Relaxed crystal structures

FePd7 (Fm-3m), relaxed in r2SCAN:
{"group": "Fm-3m", "cell": {"a": 7.773}, "sites": [["Fe", "4a", 0, 0, 0], ["Pd", "4b", 0.5, 0.5, 0.5], ["Pd", "24d", 0, 0.25, 0.25]]}
